Relaxed surfaces of CuVO3 (R-3)

Miller indices refer to the conventional cell with roughly a = 4.9 Å, c = 14.1 Å. A slab's termination, or an adsorbate's site, needn't be the most stable one. Unless it was free, the lattice is the bulk crystal's, which may come from another functional.

A (0001) slab with CO added as an adsorbate (CCu12O37V12), relaxed in r2SCAN with the first 33 atoms held:
62
Lattice="0 8.537 0 -7.3933 4.2685 0 0 0 23.2239" pbc="T T F"
Cu 0 0 6.536
Cu -2.464 4.269 6.536
Cu -4.929 8.537 6.536
O -1.571 2.668 6.953
O -4.297 4.295 6.953
O -6.454 5.842 6.953
O -1.526 5.842 6.953
O -4.035 6.937 6.953
O -6.761 8.563 6.953
O -1.832 8.563 6.953
O -3.99 10.111 6.953
O -6.5 11.205 6.953
V -4.929 2.846 7.707
V 0 2.846 7.707
V -2.464 7.114 7.707
V -2.464 1.423 8.301
V -4.929 5.691 8.301
V 0 5.691 8.301
O -0.875 1.572 9.089
O -3.388 2.725 9.089
O -5.594 4.24 9.089
O -0.666 4.24 9.089
O -3.34 5.84 9.089
O -5.852 6.993 9.089
O -0.924 6.993 9.089
O -3.13 8.509 9.089
O -5.804 10.109 9.089
Cu 0 0 10.019
Cu -2.464 4.269 10.019
Cu -4.929 8.537 10.019
Cu -4.929 2.846 10.705
Cu 0 2.846 10.705
Cu -2.464 7.114 10.705
O -1.798 2.866 11.632
O -4.005 4.392 11.647
O -6.512 5.546 11.63
O -1.589 5.529 11.607
O -4.274 7.149 11.607
O -6.476 8.661 11.631
O -1.529 8.664 11.607
O -4.05 9.81 11.647
O -6.73 11.408 11.647
V -2.444 1.413 12.416
V -4.931 5.714 12.416
V -0.018 5.678 12.417
V -2.48 4.292 13.019
V -4.9 8.537 13.019
V -0.013 8.511 13.018
O -3.356 5.606 13.735
O -0.713 7.096 13.735
O -3.324 8.639 13.735
O -0.943 1.265 13.762
O -3.094 2.835 13.77
O -5.838 4.441 13.769
O -0.898 4.452 13.762
O -5.554 7.087 13.761
O -5.856 9.797 13.77
Cu -0.001 2.845 14.162
Cu -4.93 11.382 14.165
Cu -2.465 7.114 14.716
C -2.446 7.108 16.497
O -2.425 7.099 17.634

A (0001) slab with CO added as an adsorbate (CCu12O37V12), relaxed in HSE06+D4 with the first 33 atoms held:
62
Lattice="0 8.537 0 -7.3933 4.2685 0 0 0 23.2239" pbc="T T F"
Cu 0 0 6.536
Cu -2.464 4.269 6.536
Cu -4.929 8.537 6.536
O -1.571 2.668 6.953
O -4.297 4.295 6.953
O -6.454 5.842 6.953
O -1.526 5.842 6.953
O -4.035 6.937 6.953
O -6.761 8.563 6.953
O -1.832 8.563 6.953
O -3.99 10.111 6.953
O -6.5 11.205 6.953
V -4.929 2.846 7.707
V 0 2.846 7.707
V -2.464 7.114 7.707
V -2.464 1.423 8.301
V -4.929 5.691 8.301
V 0 5.691 8.301
O -0.875 1.572 9.089
O -3.388 2.725 9.089
O -5.594 4.24 9.089
O -0.666 4.24 9.089
O -3.34 5.84 9.089
O -5.852 6.993 9.089
O -0.924 6.993 9.089
O -3.13 8.509 9.089
O -5.804 10.109 9.089
Cu 0 0 10.019
Cu -2.464 4.269 10.019
Cu -4.929 8.537 10.019
Cu -4.929 2.846 10.705
Cu 0 2.846 10.705
Cu -2.464 7.114 10.705
O -1.826 2.841 11.716
O -4.006 4.425 11.748
O -6.477 5.535 11.716
O -1.559 5.521 11.691
O -4.298 7.127 11.691
O -6.485 8.698 11.716
O -1.537 8.695 11.691
O -4.023 9.794 11.749
O -6.758 11.392 11.748
V -2.436 1.412 12.456
V -4.934 5.721 12.456
V -0.023 5.672 12.456
V -2.487 4.293 13.105
V -4.896 8.544 13.105
V -0.01 8.505 13.105
O -0.954 1.232 13.809
O -3.062 2.858 13.841
O -5.873 4.456 13.84
O -0.92 4.479 13.809
O -3.359 5.575 13.806
O -5.52 7.095 13.809
O -0.683 7.109 13.806
O -3.351 8.658 13.806
O -5.852 9.76 13.84
Cu -4.929 2.846 14.288
Cu 0 2.846 14.261
Cu -2.464 7.114 14.806
C -2.456 7.111 16.606
O -2.448 7.108 17.734

A (0001) slab with H2O added as an adsorbate (Cu12H2O37V12), relaxed in HSE06+D4 with the first 33 atoms held:
63
Lattice="0 8.537 0 -7.3933 4.2685 0 0 0 23.2239" pbc="T T F"
Cu 0 0 6.536
Cu -2.464 4.269 6.536
Cu -4.929 8.537 6.536
O -1.571 2.668 6.953
O -4.297 4.295 6.953
O -6.454 5.842 6.953
O -1.526 5.842 6.953
O -4.035 6.937 6.953
O -6.761 8.563 6.953
O -1.832 8.563 6.953
O -3.99 10.111 6.953
O -6.5 11.205 6.953
V -4.929 2.846 7.707
V 0 2.846 7.707
V -2.464 7.114 7.707
V -2.464 1.423 8.301
V -4.929 5.691 8.301
V 0 5.691 8.301
O -0.875 1.572 9.089
O -3.388 2.725 9.089
O -5.594 4.24 9.089
O -0.666 4.24 9.089
O -3.34 5.84 9.089
O -5.852 6.993 9.089
O -0.924 6.993 9.089
O -3.13 8.509 9.089
O -5.804 10.109 9.089
Cu 0 0 10.019
Cu -2.464 4.269 10.019
Cu -4.929 8.537 10.019
Cu -4.929 2.846 10.705
Cu 0 2.846 10.705
Cu -2.464 7.114 10.705
O -4.049 4.431 11.619
O -3.991 9.837 11.628
O -1.812 2.889 11.745
O -6.729 11.336 11.657
O -6.536 5.517 11.759
O -1.524 5.512 11.765
O -4.329 7.111 11.763
O -6.437 8.66 11.77
O -1.53 8.731 11.822
V -4.922 5.596 12.455
V -7.329 10.008 12.481
V -2.559 10.004 12.471
V -0.043 0.11 13.148
V -2.355 4.257 13.098
V -5.001 8.401 13.115
O -3.058 2.792 13.799
O -5.804 4.454 13.786
O -3.397 5.475 13.771
O -0.573 7.125 13.809
O -3.434 8.728 13.792
O -0.93 4.413 13.908
O -5.572 7.086 13.922
O -5.925 9.741 13.875
O -0.857 1.279 14.01
Cu -2.459 7.112 14.203
Cu -4.925 11.346 14.242
Cu -0.09 2.764 14.887
H -6.538 9.083 15.504
O -6.789 8.43 16.191
H -5.964 8.162 16.601
